Relaxed surfaces of GaFeTi2Co3Ge (R3m)

Miller indices refer to the conventional cell with roughly a = 4.1 Å, c = 20.1 Å. A slab's termination, or an adsorbate's site, needn't be the most stable one. Unless it was free, the lattice is the bulk crystal's, which may come from another functional.

A (01-18) slab (18 Co, 6 Fe, 6 Ga, 6 Ge and 12 Ti atoms, net moment 0.1 μB), relaxed in r2SCAN with the first 16 atoms held:
48
Lattice="4.1595 0 0 0 11.3224 0 0 0 25.1348" pbc="T T F"
Ti 2.08 -0.001 11.531
Co 0 1.416 11.527
Ga 2.08 2.825 11.515
Co 0 4.257 11.541
Ti 2.08 5.661 11.528
Co 0 7.071 11.53
Ge 2.08 8.501 11.545
Fe 0 9.894 11.51
Co 2.08 1.427 13.621
Ti 0 2.831 13.607
Co 2.08 4.241 13.609
Ge 0 5.671 13.625
Fe 2.08 7.064 13.59
Ti 0 8.492 13.611
Co 2.08 9.909 13.606
Ga 0 11.317 13.595
Ge 2.08 2.804 7.324
Fe 0 4.158 7.34
Ga 2.08 8.504 7.308
Ti 2.08 0.03 7.401
Ti 2.08 5.648 7.393
Co 0 7.15 7.404
Co 0 1.449 7.468
Co 0 9.873 7.46
Fe 2.08 1.386 9.429
Co 2.08 4.261 9.432
Ga 0 5.663 9.412
Ti 0 8.489 9.45
Co 2.08 9.916 9.449
Ge 0 0.002 9.454
Ti 0 2.831 9.468
Co 2.08 7.081 9.453
Ti 2.08 0.004 15.67
Co 0 1.427 15.688
Ge 2.08 2.844 15.73
Fe 0 4.226 15.687
Ti 2.08 5.661 15.688
Co 0 7.093 15.701
Ga 2.08 8.487 15.689
Co 0 9.905 15.698
Ti 0 2.842 17.737
Co 2.08 4.306 17.723
Co 2.08 7.042 17.71
Ti 0 8.501 17.735
Co 2.08 9.96 17.691
Fe 2.08 1.338 17.761
Ga 0 5.672 17.823
Ge 0 11.304 17.814

A (01-15) slab (24 Co, 8 Fe, 8 Ga, 8 Ge and 16 Ti atoms), relaxed in r2SCAN with the first 24 atoms held:
64
Lattice="8.1634 0 0 -2.1181 9.0569 0 0 0 24.9831" pbc="T T F"
Ga -0.629 3.689 10.671
Ga 3.453 3.689 10.671
Co 1.413 2.232 10.981
Co 5.495 2.232 10.981
Ti 3.455 0.812 11.325
Ti 7.537 0.812 11.325
Co -0.699 8.436 11.66
Co 3.382 8.436 11.66
Ge 1.339 6.988 11.975
Ge 5.421 6.988 11.975
Fe -0.705 5.587 12.334
Fe 3.377 5.587 12.334
Ti 1.338 4.135 12.649
Ti 5.42 4.135 12.649
Co 3.376 2.706 12.981
Co 7.457 2.706 12.981
Ga 1.333 1.283 13.32
Ga 5.415 1.283 13.32
Co 1.257 8.883 13.631
Co 5.339 8.883 13.631
Ti -0.783 7.463 13.975
Ti 3.299 7.463 13.975
Co 1.263 6.03 14.309
Co 5.345 6.03 14.309
Ti 1.438 8.829 7.491
Ti 5.52 8.829 7.491
Ga 1.444 6.024 7.915
Ga 5.526 6.024 7.915
Co -0.615 7.443 7.887
Co 3.466 7.443 7.887
Co -0.583 4.717 8.417
Co 3.499 4.717 8.417
Ti 1.453 3.207 8.649
Ti 5.535 3.207 8.649
Co 3.512 1.762 9.053
Co 7.593 1.762 9.053
Ge 1.48 0.4 9.267
Ge 5.561 0.4 9.267
Fe 1.404 8.022 9.651
Fe 5.486 8.022 9.651
Ti -0.642 6.523 10.026
Ti 3.439 6.523 10.026
Co 1.411 5.085 10.324
Co 5.493 5.085 10.324
Ge -0.766 4.605 14.616
Ge 3.316 4.605 14.616
Fe 1.278 3.229 14.944
Fe 5.36 3.229 14.944
Ti 3.324 1.726 15.259
Ti 7.406 1.726 15.259
Co 1.235 0.263 15.779
Co 5.316 0.263 15.779
Ga 1.204 7.879 16.032
Ga 5.285 7.879 16.032
Co -0.802 6.468 16.2
Co 3.279 6.468 16.2
Ti 1.238 5.046 16.62
Ti 5.319 5.046 16.62
Co -0.788 3.583 16.814
Co 3.293 3.583 16.814
Ge 1.265 2.358 17.277
Ge 5.347 2.358 17.277
Fe 3.314 0.925 17.488
Fe 7.396 0.925 17.488

A (0001) slab (12 Co, 4 Fe, 4 Ga, 4 Ge and 8 Ti atoms), relaxed in r2SCAN with the first 12 atoms held:
32
Lattice="4.1595 0 0 0 7.0242 0 0 0 27.2736" pbc="T T F"
Fe 0 2.008 11.563
Fe 2.08 5.52 11.563
Ge 2.08 3.151 12.359
Ge 0 6.663 12.359
Co 2.08 0.782 13.218
Co 0 4.295 13.218
Ti 0 1.917 14.055
Ti 2.08 5.429 14.055
Co 2.08 3.056 14.875
Co 0 6.569 14.875
Ga 2.08 0.683 15.745
Ga 0 4.195 15.745
Ti 2.08 3.254 7.471
Ti 0 6.767 7.471
Co 2.08 0.919 8.271
Co 0 4.431 8.271
Ga 0 2.075 8.956
Ga 2.08 5.587 8.956
Co 2.08 3.234 9.827
Co 0 6.746 9.827
Ti 2.08 0.862 10.7
Ti 0 4.374 10.7
Co 0 1.829 16.563
Co 2.08 5.342 16.563
Ti 2.08 2.983 17.382
Ti 0 6.495 17.382
Fe 2.08 0.589 18.4
Fe 0 4.101 18.4
Ge 0 1.781 19.126
Ge 2.08 5.293 19.126
Co 2.08 2.951 19.742
Co 0 6.463 19.742
